Relaxed point defects in Tm3Ni6Zn2 (Im-3m)

Each is one defect in a periodic cell, named by the atoms that it adds and removes. Nearby atoms may have rearranged, and its site needn't be the most stable one. Unless it was free, the lattice is the bulk crystal's, which may come from another functional.

One interstitial C atom (CNi12Tm6Zn4), relaxed in r2SCAN with the lattice free:
23
Lattice="4.349 4.349 -4.349 4.349 4.349 4.349 4.349 -4.349 4.349" pbc="T T T"
Zn 6.48 6.479 -2.139
Tm 4.305 4.305 -1.828
Ni 7.258 4.305 -1.36
Tm 8.654 2.441 0.036
Ni 2.909 2.909 0.036
Ni 5.702 2.909 0.036
Ni 5.702 5.701 0.036
Tm 8.654 6.168 0.036
C 8.654 8.654 0.036
Ni 4.305 1.352 1.432
Ni 7.258 4.305 1.432
Ni 10.051 4.305 1.432
Tm 4.305 4.305 1.899
Zn 6.48 2.13 2.21
Zn 6.48 6.479 2.21
Zn 10.829 6.479 2.21
Ni 5.702 -0.044 2.989
Ni 8.654 2.909 2.989
Ni 8.654 5.701 2.989
Ni 7.258 1.352 4.385
Tm 6.791 4.305 4.385
Tm 10.518 4.305 4.385
Ni 8.654 2.909 5.781
